Relaxed structures from a DFT study of Ge on W's site at the 1/2⟨111⟩ screw dislocation in W (Im-3m)

They can include metastable forms and reference structures, such as a clean host or a free molecule. Learned potentials proposed many of the starting structures, and made any amorphous part.

The defect in the dipole's cell (GeW692), relaxed in PBEsol with the first 510 atoms held:
693
Lattice="27.0911 -24.573 1.3645 27.0911 24.573 -1.3645 0 0 8.1959" pbc="T T T"
W 27.739 21.22 -1.048
W 14.846 12.286 -0.56
W 38.057 12.286 -0.622
W 18.725 10.058 -0.394
W 34.188 10.056 -0.444
W 18.725 14.513 -0.394
W 34.188 14.516 -0.444
W 18.73 5.598 -0.292
W 22.596 7.825 -0.271
W 30.321 7.82 -0.297
W 26.46 10.053 -0.285
W 22.595 12.285 -0.315
W 30.324 12.285 -0.341
W 26.46 14.517 -0.285
W 22.596 16.746 -0.27
W 30.321 16.75 -0.297
W 30.312 3.35 -0.165
W 26.457 5.587 -0.202
W 26.457 18.983 -0.201
W 30.312 21.222 -0.164
W 18.73 1.13 -0.056
W 9.648 3.382 -0.082
W 22.593 3.359 -0.137
W 44.512 5.593 -0.102
W 26.447 1.117 -0.048
W 26.448 23.455 -0.047
W 40.648 3.377 0.072
W 9.663 7.834 0.073
W 18.719 -3.354 0.215
W 34.16 -3.37 0.227
W 14.889 -1.138 0.218
W 38.027 -1.144 0.23
W 40.638 7.83 0.151
W 47.11 -3.366 0.29
W 13.558 5.616 0.33
W 13.552 10.061 0.293
W 4.501 -1.111 0.377
W 43.255 -1.134 0.372
W 50.966 -1.122 0.412
W 36.764 5.599 0.416
W 36.767 10.057 0.356
W 36.767 14.515 0.355
W 14.84 -5.6 0.491
W 8.349 1.134 0.536
W 47.103 1.11 0.531
W 17.436 7.83 0.506
W 32.897 7.823 0.546
W 17.432 12.285 0.46
W 32.9 12.285 0.502
W 32.897 16.749 0.546
W 38.052 -10.062 0.614
W 38.046 -5.617 0.577
W 21.306 10.056 0.584
W 29.036 10.053 0.603
W 25.172 12.285 0.616
W 21.306 14.514 0.584
W 29.035 14.518 0.603
W 13.577 1.143 0.677
W 36.715 1.137 0.689
W 17.444 3.369 0.681
W 32.885 3.353 0.693
W 21.307 5.595 0.679
W 29.031 5.586 0.688
W 25.172 7.822 0.658
W 25.172 16.748 0.659
W 21.307 18.976 0.68
W 29.031 18.985 0.689
W 10.966 -7.831 0.756
W 41.941 -7.835 0.835
W 10.956 -3.378 0.835
W 25.167 3.355 0.781
W 43.236 3.365 0.773
W 25.166 21.217 0.783
W 21.302 1.125 0.865
W 29.02 1.113 0.852
W 8.365 5.604 0.854
W 43.219 7.826 0.924
W 7.092 -5.594 1.009
W 41.956 -3.383 0.989
W 17.446 -1.116 1.026
W 25.157 -1.118 0.955
W 32.874 -1.131 0.963
W 45.821 -5.601 1.074
W 39.346 1.143 1.141
W 12.257 3.415 1.137
W 39.347 5.603 1.138
W 12.257 7.837 1.137
W 39.348 10.059 1.138
W 49.684 -3.36 1.23
W 7.067 -1.116 1.246
W 17.422 -5.593 1.263
W 36.739 -3.383 1.285
W 45.821 -1.131 1.311
W 16.141 10.059 1.327
W 35.477 12.286 1.317
W 16.141 14.512 1.328
W 36.754 -7.834 1.438
W 13.556 -3.378 1.437
W 3.211 1.126 1.408
W 49.675 1.114 1.422
W 16.149 5.603 1.419
W 35.477 7.826 1.351
W 35.476 16.746 1.351
W 13.547 -12.287 1.528
W 13.547 -7.831 1.515
W 35.459 3.365 1.501
W 20.017 7.828 1.501
W 23.884 10.054 1.53
W 31.611 10.053 1.461
W 20.015 12.285 1.454
W 27.748 12.285 1.518
W 23.884 14.516 1.531
W 31.611 14.518 1.461
W 20.017 16.743 1.502
W 10.935 1.141 1.594
W 41.98 1.137 1.584
W 7.069 3.37 1.591
W 45.81 3.354 1.582
W 23.882 5.591 1.617
W 31.605 5.588 1.551
W 27.747 7.82 1.56
W 27.747 16.75 1.561
W 23.882 18.98 1.618
W 31.605 18.983 1.552
W 40.643 -10.062 1.658
W 40.648 -5.617 1.696
W 16.163 1.133 1.737
W 31.592 1.111 1.744
W 20.019 3.365 1.655
W 27.739 3.351 1.683
W 27.739 21.22 1.684
W 9.673 -5.6 1.781
W 23.876 1.121 1.778
W 27.728 -23.452 1.859
W 44.527 -7.831 1.871
W 20.012 -1.111 1.896
W 27.729 -1.121 1.861
W 35.441 -1.134 1.903
W 10.956 5.617 1.943
W 41.931 5.599 1.859
W 41.928 10.058 1.919
W 44.535 -3.37 2.048
W 40.669 -1.142 2.046
W 5.793 -3.355 2.058
W 16.145 -3.365 2.138
W 9.624 -1.138 2.056
W 38.057 7.83 2.124
W 38.057 12.286 2.11
W 35.455 -5.603 2.22
W 1.929 -1.114 2.218
W 48.393 -1.127 2.232
W 38.048 3.378 2.202
W 14.85 7.834 2.201
W 14.846 12.286 2.172
W 16.128 -7.826 2.288
W 5.783 1.13 2.329
W 52.247 1.117 2.321
W 18.725 10.058 2.338
W 34.188 10.056 2.288
W 18.725 14.513 2.338
W 34.188 14.516 2.288
W 44.537 1.116 2.394
W 14.865 3.382 2.354
W 18.73 5.598 2.44
W 34.182 5.592 2.377
W 30.321 7.82 2.435
W 26.46 10.053 2.447
W 22.595 12.285 2.417
W 30.324 12.285 2.391
W 26.46 14.517 2.447
W 30.321 16.75 2.435
W 39.348 -12.287 2.501
W 12.256 -10.059 2.502
W 39.347 -7.838 2.502
W 12.257 -5.603 2.502
W 39.347 -3.416 2.502
W 12.258 -1.144 2.499
W 26.457 5.587 2.53
W 22.596 7.825 2.461
W 22.596 16.746 2.462
W 26.457 18.983 2.531
W 34.158 1.115 2.613
W 9.648 3.382 2.65
W 22.593 3.359 2.595
W 30.312 3.35 2.567
W 44.512 5.593 2.63
W 30.312 21.222 2.568
W 18.73 1.13 2.676
W 26.447 1.117 2.684
W 26.448 23.455 2.685
W 43.239 -5.604 2.786
W 22.584 -1.114 2.787
W 30.302 -1.126 2.774
W 40.648 3.377 2.804
W 9.663 7.834 2.805
W 8.368 -3.366 2.867
W 18.719 -3.354 2.947
W 40.638 7.83 2.883
W 34.16 -3.37 2.959
W 47.11 -3.366 3.022
W 14.889 -1.138 2.95
W 38.027 -1.144 2.962
W 13.552 10.061 3.025
W 4.501 -1.111 3.109
W 43.255 -1.134 3.104
W 50.966 -1.122 3.144
W 13.558 5.616 3.062
W 36.764 5.599 3.148
W 36.767 10.057 3.088
W 36.767 14.515 3.087
W 14.84 -5.6 3.223
W 17.436 7.83 3.238
W 17.432 12.285 3.192
W 32.9 12.285 3.234
W 38.052 -14.512 3.345
W 14.837 -10.058 3.283
W 38.052 -10.062 3.346
W 38.046 -5.617 3.309
W 8.349 1.134 3.268
W 47.103 1.11 3.263
W 32.897 7.823 3.278
W 21.306 10.056 3.316
W 29.036 10.053 3.335
W 25.172 12.285 3.348
W 21.306 14.514 3.316
W 29.035 14.518 3.335
W 32.897 16.749 3.278
W 13.577 1.143 3.409
W 36.715 1.138 3.421
W 17.444 3.369 3.413
W 32.885 3.353 3.425
W 21.307 5.595 3.411
W 29.031 5.586 3.42
W 25.172 7.822 3.39
W 25.172 16.748 3.391
W 21.307 18.976 3.412
W 29.031 18.985 3.421
W 10.966 -7.831 3.488
W 25.167 3.355 3.513
W 43.236 3.365 3.505
W 25.166 21.217 3.515
W 41.941 -7.835 3.567
W 10.956 -3.378 3.567
W 21.302 1.125 3.597
W 29.02 1.113 3.584
W 8.365 5.604 3.586
W 7.092 -5.594 3.741
W 41.956 -3.383 3.721
W 25.157 -1.118 3.687
W 32.874 -1.131 3.695
W 43.219 7.826 3.656
W 45.821 -5.601 3.806
W 17.446 -1.116 3.758
W 39.346 1.143 3.873
W 12.257 3.415 3.869
W 39.347 5.603 3.87
W 12.257 7.837 3.869
W 39.348 10.059 3.87
W 17.422 -5.593 3.995
W 36.739 -3.383 4.017
W 49.684 -3.36 3.962
W 7.067 -1.116 3.978
W 45.821 -1.131 4.042
W 35.477 12.286 4.049
W 3.211 1.126 4.14
W 35.477 7.826 4.083
W 16.141 10.059 4.059
W 16.141 14.512 4.06
W 35.476 16.746 4.083
W 13.547 -7.831 4.247
W 36.754 -7.834 4.17
W 13.556 -3.378 4.169
W 49.675 1.114 4.154
W 35.459 3.365 4.233
W 16.149 5.603 4.151
W 20.017 7.828 4.233
W 31.611 10.053 4.193
W 20.015 12.285 4.186
W 31.611 14.518 4.193
W 20.017 16.743 4.234
W 13.547 -12.287 4.26
W 10.935 1.141 4.326
W 41.98 1.137 4.316
W 7.069 3.37 4.323
W 45.811 3.354 4.314
W 23.882 5.591 4.349
W 31.605 5.588 4.283
W 27.747 7.82 4.292
W 23.884 10.054 4.262
W 27.748 12.285 4.25
W 23.884 14.516 4.263
W 27.747 16.75 4.293
W 31.605 18.983 4.283
W 40.643 -10.062 4.39
W 40.648 -5.617 4.428
W 20.019 3.365 4.387
W 27.739 3.351 4.415
W 23.882 18.98 4.35
W 27.739 21.22 4.416
W 9.673 -5.6 4.513
W 16.163 1.133 4.469
W 23.876 1.121 4.51
W 31.592 1.111 4.475
W 27.728 -23.452 4.591
W 44.527 -7.831 4.603
W 20.012 -1.111 4.628
W 27.729 -1.121 4.593
W 35.441 -1.134 4.635
W 41.931 5.599 4.591
W 10.956 5.617 4.675
W 41.928 10.058 4.651
W 5.793 -3.355 4.79
W 44.535 -3.37 4.78
W 9.624 -1.138 4.788
W 40.669 -1.142 4.778
W 38.057 12.286 4.842
W 16.145 -3.365 4.87
W 38.048 3.378 4.934
W 14.85 7.834 4.933
W 38.057 7.83 4.856
W 14.846 12.286 4.904
W 16.128 -7.827 5.02
W 35.455 -5.603 4.952
W 1.929 -1.114 4.95
W 48.393 -1.127 4.964
W 34.188 10.056 5.02
W 34.188 14.516 5.02
W 5.783 1.13 5.061
W 44.537 1.116 5.126
W 52.247 1.117 5.053
W 14.865 3.382 5.086
W 34.182 5.592 5.109
W 18.725 10.058 5.07
W 22.595 12.285 5.149
W 30.324 12.285 5.123
W 18.725 14.513 5.07
W 39.348 -12.287 5.233
W 12.256 -10.059 5.234
W 39.347 -7.838 5.234
W 12.257 -5.603 5.234
W 39.347 -3.416 5.234
W 12.258 -1.144 5.231
W 18.73 5.598 5.172
W 22.596 7.825 5.193
W 30.321 7.82 5.167
W 26.46 10.053 5.179
W 26.46 14.517 5.179
W 22.596 16.746 5.194
W 30.321 16.75 5.167
W 34.158 1.115 5.345
W 22.593 3.359 5.327
W 30.312 3.35 5.299
W 26.457 5.587 5.262
W 26.457 18.983 5.263
W 30.312 21.222 5.3
W 18.73 1.13 5.408
W 26.447 1.117 5.416
W 9.648 3.382 5.382
W 44.512 5.593 5.362
W 26.448 23.455 5.417
W 43.239 -5.604 5.518
W 22.584 -1.114 5.519
W 30.302 -1.126 5.506
W 40.648 3.377 5.536
W 9.663 7.834 5.537
W 8.368 -3.366 5.599
W 40.638 7.83 5.615
W 18.719 -3.354 5.679
W 34.16 -3.37 5.691
W 14.889 -1.138 5.682
W 38.027 -1.144 5.694
W 47.11 -3.366 5.754
W 4.501 -1.111 5.841
W 43.255 -1.134 5.836
W 13.558 5.616 5.794
W 13.552 10.061 5.757
W 36.767 10.057 5.819
W 36.767 14.515 5.819
W 50.966 -1.122 5.876
W 36.764 5.599 5.88
W 17.432 12.285 5.924
W 14.837 -10.058 6.015
W 14.84 -5.6 5.955
W 38.046 -5.617 6.041
W 8.349 1.134 6
W 47.103 1.11 5.995
W 17.436 7.83 5.97
W 32.897 7.823 6.01
W 21.306 10.056 6.048
W 32.9 12.285 5.966
W 21.306 14.514 6.048
W 32.897 16.749 6.01
W 38.052 -14.512 6.077
W 38.052 -10.062 6.078
W 13.577 1.143 6.141
W 17.444 3.369 6.145
W 21.307 5.595 6.143
W 25.172 7.822 6.122
W 29.036 10.053 6.067
W 25.172 12.285 6.08
W 29.035 14.518 6.067
W 25.172 16.748 6.123
W 21.307 18.976 6.144
W 10.966 -7.831 6.22
W 36.715 1.138 6.153
W 25.167 3.355 6.245
W 32.885 3.353 6.157
W 43.236 3.365 6.237
W 29.031 5.586 6.152
W 29.031 18.985 6.153
W 25.166 21.217 6.247
W 41.941 -7.835 6.299
W 10.956 -3.378 6.299
W 21.302 1.125 6.329
W 29.02 1.113 6.316
W 8.365 5.604 6.318
W 25.157 -1.118 6.419
W 32.874 -1.131 6.427
W 43.219 7.826 6.388
W 7.092 -5.594 6.473
W 45.821 -5.601 6.538
W 41.956 -3.383 6.453
W 17.446 -1.116 6.49
W 39.346 1.143 6.604
W 12.257 3.415 6.601
W 39.347 5.603 6.602
W 12.257 7.837 6.601
W 39.348 10.059 6.602
W 17.422 -5.593 6.727
W 36.739 -3.383 6.749
W 49.684 -3.36 6.693
W 7.067 -1.116 6.71
W 45.821 -1.131 6.774
W 35.477 7.826 6.815
W 16.141 10.059 6.791
W 35.477 12.286 6.781
W 16.141 14.512 6.792
W 35.476 16.746 6.815
W 36.754 -7.834 6.902
W 13.556 -3.378 6.901
W 3.211 1.126 6.872
W 49.675 1.114 6.886
W 16.149 5.603 6.883
W 31.611 10.053 6.925
W 20.015 12.285 6.918
W 31.611 14.518 6.926
W 13.547 -12.287 6.992
W 13.547 -7.831 6.979
W 41.98 1.137 7.048
W 35.459 3.365 6.965
W 45.81 3.354 7.046
W 31.605 5.588 7.015
W 20.017 7.828 6.965
W 27.747 7.82 7.024
W 23.884 10.054 6.994
W 27.748 12.285 6.982
W 23.884 14.516 6.995
W 20.017 16.743 6.966
W 27.747 16.75 7.025
W 31.605 18.983 7.016
W 40.643 -10.062 7.122
W 10.935 1.141 7.058
W 7.069 3.37 7.055
W 20.019 3.365 7.119
W 27.739 3.351 7.147
W 23.882 5.591 7.081
W 23.882 18.98 7.082
W 9.673 -5.6 7.245
W 40.648 -5.617 7.16
W 16.163 1.133 7.201
W 23.876 1.121 7.242
W 31.592 1.111 7.208
W 27.728 -23.452 7.323
W 44.527 -7.831 7.335
W 27.729 -1.121 7.325
W 41.931 5.599 7.323
W 20.012 -1.111 7.36
W 35.441 -1.134 7.367
W 10.956 5.617 7.407
W 41.928 10.058 7.383
W 5.793 -3.355 7.522
W 44.535 -3.37 7.512
W 9.624 -1.138 7.52
W 40.669 -1.142 7.51
W 16.145 -3.365 7.602
W 38.057 7.83 7.588
W 35.455 -5.603 7.684
W 1.929 -1.114 7.682
W 48.393 -1.127 7.696
W 38.048 3.378 7.666
W 14.85 7.834 7.665
W 16.128 -7.827 7.752
W 5.783 1.13 7.793
W 52.247 1.117 7.785
W 14.865 3.382 7.819
W 34.182 5.592 7.841
W 44.537 1.116 7.858
W 39.348 -12.287 7.966
W 12.256 -10.059 7.966
W 39.347 -7.838 7.966
W 12.257 -5.603 7.966
W 39.347 -3.416 7.966
W 12.258 -1.144 7.963
W 34.158 1.115 8.077
W 43.239 -5.604 8.25
W 30.302 -1.126 8.238
W 8.368 -3.366 8.331
W 22.584 -1.114 8.251
W 14.837 -10.058 8.748
W 38.052 -14.512 8.809
W 4.495 3.365 0.618
W 47.091 5.59 0.724
W 29.011 -3.359 1.044
W 25.147 -18.983 1.108
W 25.147 -5.589 1.109
W 21.293 -3.352 1.072
W 32.874 -18.973 1.198
W 21.284 -16.751 1.204
W 29.006 -16.743 1.178
W 25.149 -14.507 1.196
W 21.286 -12.286 1.248
W 28.993 -12.286 1.23
W 25.15 -10.065 1.196
W 21.284 -7.822 1.204
W 29.006 -7.829 1.179
W 32.874 -5.599 1.199
W 32.878 -14.513 1.301
W 32.878 -10.059 1.301
W 17.416 -14.516 1.35
W 17.417 -10.056 1.35
W 36.757 -12.287 1.468
W 23.865 -21.22 1.955
W 27.721 -18.978 2.021
W 27.721 -5.594 2.022
W 23.865 -3.353 1.956
W 31.585 -3.364 1.984
W 23.857 -16.753 2.075
W 31.584 -16.742 2.137
W 27.728 -14.531 2.099
W 23.842 -12.286 2.114
W 27.727 -10.04 2.1
W 23.857 -7.82 2.076
W 31.585 -7.83 2.138
W 20 -5.589 2.089
W 19.996 -14.517 2.177
W 31.591 -12.286 2.183
W 19.996 -10.055 2.178
W 35.463 -14.513 2.312
W 16.126 -12.286 2.322
W 35.463 -10.061 2.312
W 48.383 3.35 2.438
W 26.437 -21.217 2.856
W 26.438 -3.356 2.858
W 22.574 -18.983 2.953
W 30.295 -18.974 2.957
W 26.433 -16.747 2.98
W 22.571 -14.517 3.035
Ge 26.441 -12.285 3.023
W 22.571 -10.055 3.035
W 26.433 -7.824 2.98
W 22.575 -5.59 2.954
W 30.295 -5.598 2.958
W 18.708 -16.749 3.093
W 34.168 -16.742 3.133
W 30.297 -14.514 3.055
W 18.708 -12.286 3.134
W 30.297 -10.058 3.055
W 18.708 -7.824 3.093
W 34.168 -7.831 3.133
W 34.169 -12.286 3.18
W 4.493 3.366 3.349
W 47.09 5.589 3.455
W 29.011 -21.213 3.774
W 25.148 -18.981 3.84
W 25.147 -5.591 3.841
W 21.292 -3.35 3.804
W 29.011 -3.36 3.776
W 32.873 -18.972 3.929
W 21.286 -16.749 3.936
W 29.01 -16.747 3.911
W 25.136 -14.53 3.93
W 25.136 -10.041 3.93
W 21.286 -7.823 3.936
W 29.01 -7.824 3.912
W 32.873 -5.599 3.931
W 32.876 -14.513 4.033
W 21.279 -12.286 3.983
W 29.027 -12.286 3.965
W 32.877 -10.059 4.033
W 17.417 -14.516 4.082
W 17.417 -10.057 4.082
W 36.76 -12.287 4.199
W 23.865 -21.22 4.687
W 23.865 -3.352 4.688
W 31.584 -3.366 4.715
W 27.721 -18.979 4.753
W 23.86 -16.746 4.809
W 27.713 -14.504 4.835
W 23.869 -12.286 4.847
W 27.713 -10.067 4.835
W 23.86 -7.826 4.81
W 19.999 -5.589 4.82
W 27.722 -5.593 4.754
W 31.586 -16.743 4.869
W 19.994 -14.518 4.909
W 31.585 -12.286 4.916
W 19.994 -10.054 4.909
W 31.586 -7.829 4.87
W 35.463 -14.513 5.043
W 35.464 -10.06 5.044
W 16.128 -12.286 5.053
W 48.384 3.352 5.17
W 26.437 -21.216 5.588
W 26.437 -3.357 5.59
W 22.573 -18.986 5.684
W 30.296 -18.975 5.691
W 26.434 -16.75 5.713
W 26.434 -7.821 5.714
W 22.573 -5.586 5.685
W 30.296 -5.597 5.692
W 18.709 -16.749 5.825
W 22.566 -14.518 5.77
W 30.299 -14.518 5.789
W 26.432 -12.286 5.781
W 22.566 -10.053 5.77
W 30.299 -10.054 5.79
W 18.709 -7.824 5.825
W 34.167 -16.741 5.865
W 18.706 -12.286 5.868
W 34.172 -12.286 5.913
W 34.167 -7.832 5.866
W 4.494 3.366 6.082
W 47.089 5.589 6.188
W 29.011 -21.214 6.506
W 21.292 -3.352 6.536
W 29.011 -3.359 6.507
W 25.146 -18.981 6.57
W 29.004 -16.738 6.638
W 29.004 -7.834 6.639
W 25.146 -5.591 6.571
W 32.875 -18.973 6.661
W 21.287 -16.751 6.666
W 25.142 -14.519 6.652
W 21.29 -12.286 6.708
W 29.012 -12.286 6.685
W 25.142 -10.052 6.652
W 21.286 -7.821 6.667
W 32.874 -5.599 6.662
W 17.416 -14.517 6.814
W 32.877 -14.511 6.763
W 17.416 -10.056 6.814
W 32.877 -10.062 6.764
W 36.758 -12.287 6.931
W 23.866 -21.221 7.42
W 23.865 -3.351 7.421
W 31.585 -3.366 7.448
W 27.723 -18.977 7.486
W 23.862 -16.742 7.545
W 23.862 -7.829 7.546
W 27.723 -5.595 7.488
W 31.583 -16.744 7.603
W 19.995 -14.516 7.643
W 27.721 -14.519 7.575
W 23.853 -12.286 7.587
W 19.995 -10.057 7.643
W 27.721 -10.052 7.575
W 31.584 -7.829 7.604
W 19.998 -5.589 7.553
W 31.58 -12.286 7.653
W 35.464 -14.513 7.776
W 16.128 -12.286 7.786
W 35.464 -10.06 7.776
W 48.383 3.352 7.903
W 26.438 -21.216 8.32
W 26.438 -3.357 8.321
W 22.574 -18.985 8.415
W 30.297 -18.977 8.421
W 26.431 -16.751 8.441
W 26.431 -7.82 8.442
W 22.574 -5.588 8.416
W 30.297 -5.595 8.422
W 22.567 -14.521 8.497
W 30.3 -14.514 8.517
W 26.431 -12.286 8.462
W 22.567 -10.051 8.497
W 30.3 -10.057 8.518
W 18.708 -16.749 8.557
W 34.167 -16.742 8.596
W 18.704 -12.286 8.599
W 34.171 -12.286 8.643
W 18.708 -7.825 8.557
W 34.167 -7.831 8.597
W 29.011 -21.213 9.238

The defect in the perfect supercell (GeW215), relaxed in PBEsol with the first 36 atoms held:
216
Lattice="20.6059 0 -0.9107 11.5908 20.0759 0 0 0 8.1959" pbc="T T T"
W 7.727 8.923 0
W 11.591 11.153 0
W 23.182 13.384 0
W 19.318 15.615 0
W 10.303 8.923 0.911
W 6.439 11.153 0.911
W 18.03 13.384 0.911
W 21.894 15.615 0.911
W 9.015 6.692 1.821
W 9.015 11.153 1.821
W 20.606 13.384 1.821
W 20.606 17.845 1.821
W 7.727 8.923 2.732
W 11.591 11.153 2.732
W 23.182 13.384 2.732
W 19.318 15.615 2.732
W 10.303 8.923 3.643
W 6.439 11.153 3.643
W 18.03 13.384 3.643
W 21.894 15.615 3.643
W 9.015 6.692 4.553
W 9.015 11.153 4.553
W 20.606 13.384 4.553
W 20.606 17.845 4.553
W 7.727 8.923 5.464
W 11.591 11.153 5.464
W 23.182 13.384 5.464
W 19.318 15.615 5.464
W 10.303 8.923 6.375
W 6.439 11.153 6.375
W 18.03 13.384 6.375
W 21.894 15.615 6.375
W 9.015 6.692 7.285
W 9.015 11.153 7.285
W 20.606 13.384 7.285
W 20.606 17.845 7.285
W 7.726 0 0.001
W 15.455 0.003 0.001
W 3.866 2.231 -0.003
W 11.595 2.231 -0.002
Ge 19.318 2.231 0
W 7.727 4.461 0
W 15.456 4.461 0.001
W 3.861 6.69 0
W 11.591 6.692 0
W 19.318 6.689 0
W 15.456 8.92 0.002
W 23.18 8.921 -0.002
W 19.318 11.152 0
W 7.727 13.385 0
W 15.454 13.383 0
W 11.59 15.617 0.001
W 27.047 15.617 0.003
W 15.452 17.847 0
W 23.182 17.847 0
W 30.909 17.849 0.001
W 2.574 0.001 0.91
W 10.303 0.001 0.91
W 6.434 2.23 0.913
W 14.164 2.231 0.914
W 2.575 4.459 0.91
W 10.304 4.461 0.91
W 18.022 4.478 0.919
W 6.439 6.691 0.911
W 14.169 6.691 0.911
W 21.894 6.693 0.911
W 18.031 8.921 0.91
W 14.166 11.155 0.911
W 21.894 11.153 0.91
W 10.303 13.385 0.91
W 25.758 13.384 0.911
W 14.164 15.617 0.909
W 29.621 15.618 0.911
W 18.029 17.846 0.91
W 25.76 17.847 0.911
W 29.612 20.064 0.92
W 5.148 0.001 1.822
W 12.88 0.001 1.821
W 20.599 0.012 1.815
W 1.302 2.231 1.829
W 9.017 2.231 1.82
W 16.755 2.232 1.816
W 20.6 4.45 1.816
W 5.149 4.46 1.821
W 12.88 4.461 1.822
W 16.745 6.688 1.821
W 5.151 8.922 1.821
W 12.879 8.924 1.822
W 20.606 8.921 1.82
W 16.742 11.152 1.822
W 24.47 11.154 1.821
W 12.878 13.384 1.822
W 16.741 15.615 1.821
W 24.47 15.616 1.822
W 12.879 17.844 1.824
W 28.334 17.85 1.822
W 7.728 0 2.733
W 15.451 0.001 2.735
W 3.857 2.231 2.731
W 11.591 2.231 2.732
W 7.727 4.46 2.732
W 15.452 4.461 2.735
W 3.863 6.69 2.731
W 11.592 6.692 2.733
W 19.32 6.694 2.733
W 15.454 8.923 2.734
W 23.181 8.921 2.731
W 19.318 11.152 2.732
W 7.727 13.384 2.732
W 15.454 13.385 2.732
W 11.59 15.617 2.732
W 27.045 15.614 2.735
W 15.453 17.846 2.732
W 23.183 17.846 2.733
W 19.316 2.23 2.756
W 10.303 0 3.642
W 18.028 -0.001 3.642
W 6.441 2.23 3.644
W 14.175 2.231 3.641
W 2.576 4.464 3.644
W 10.303 4.462 3.642
W 18.029 4.463 3.64
W 6.439 6.69 3.643
W 14.17 6.692 3.641
W 21.89 6.684 3.637
W 18.03 8.919 3.641
W 14.167 11.153 3.644
W 21.894 11.154 3.642
W 10.302 13.386 3.643
W 25.758 13.386 3.643
W 14.165 15.615 3.641
W 29.619 15.618 3.641
W 10.303 17.844 3.646
W 18.029 17.846 3.643
W 25.761 17.846 3.642
W 14.167 20.074 3.644
W 5.149 0.003 4.552
W 12.881 0.004 4.555
W 1.29 2.23 4.551
W 9.015 2.231 4.553
W 16.74 2.232 4.556
W 5.149 4.458 4.552
W 12.881 4.459 4.554
W 20.608 4.464 4.554
W 16.747 6.684 4.557
W 24.466 6.691 4.554
W 5.152 8.922 4.552
W 12.878 8.923 4.554
W 20.608 8.92 4.555
W 16.743 11.154 4.554
W 24.469 11.152 4.554
W 12.878 13.383 4.553
W 16.743 15.615 4.552
W 24.469 15.615 4.555
W 12.873 17.854 4.55
W 28.337 17.854 4.559
W 19.32 2.233 5.44
W 0 -0.001 5.467
W 7.727 -0.001 5.465
W 15.453 -0.002 5.463
W 3.855 2.231 5.466
W 11.589 2.231 5.463
W 7.727 4.462 5.465
W 15.454 4.464 5.463
W 11.592 6.691 5.464
W 19.318 6.694 5.461
W 15.456 8.922 5.465
W 23.182 8.923 5.461
W 19.319 11.151 5.463
W 7.727 13.383 5.465
W 15.454 13.384 5.463
W 11.591 15.619 5.466
W 27.046 15.616 5.465
W 15.45 17.845 5.465
W 23.183 17.847 5.464
W 2.578 0.001 6.372
W 10.302 0.001 6.374
W 18.036 0.013 6.381
W 6.439 2.23 6.375
W 14.172 2.231 6.376
W 21.88 2.23 6.38
W 2.579 4.461 6.372
W 10.302 4.461 6.374
W 18.037 4.45 6.381
W 6.438 6.691 6.374
W 14.167 6.692 6.375
W 21.892 6.688 6.375
W 18.031 8.921 6.375
W 14.167 11.152 6.375
W 21.894 11.153 6.374
W 10.303 13.385 6.375
W 25.757 13.384 6.375
W 14.167 15.614 6.373
W 10.301 17.844 6.374
W 18.029 17.846 6.374
W 25.758 17.847 6.376
W 5.15 0.001 7.285
W 12.881 0.002 7.285
W 9.013 2.231 7.286
W 16.727 2.231 7.278
W 5.15 4.46 7.285
W 12.881 4.46 7.285
W 20.614 4.475 7.276
W 16.741 6.694 7.283
W 5.152 8.922 7.285
W 12.88 8.923 7.286
W 20.606 8.92 7.285
W 16.742 11.153 7.285
W 24.469 11.153 7.286
W 12.879 13.385 7.285
W 9.015 15.617 7.286
W 16.742 15.614 7.285
W 24.47 15.616 7.286
W 12.875 17.85 7.286
W 28.332 17.845 7.285
W 11.598 20.061 8.188
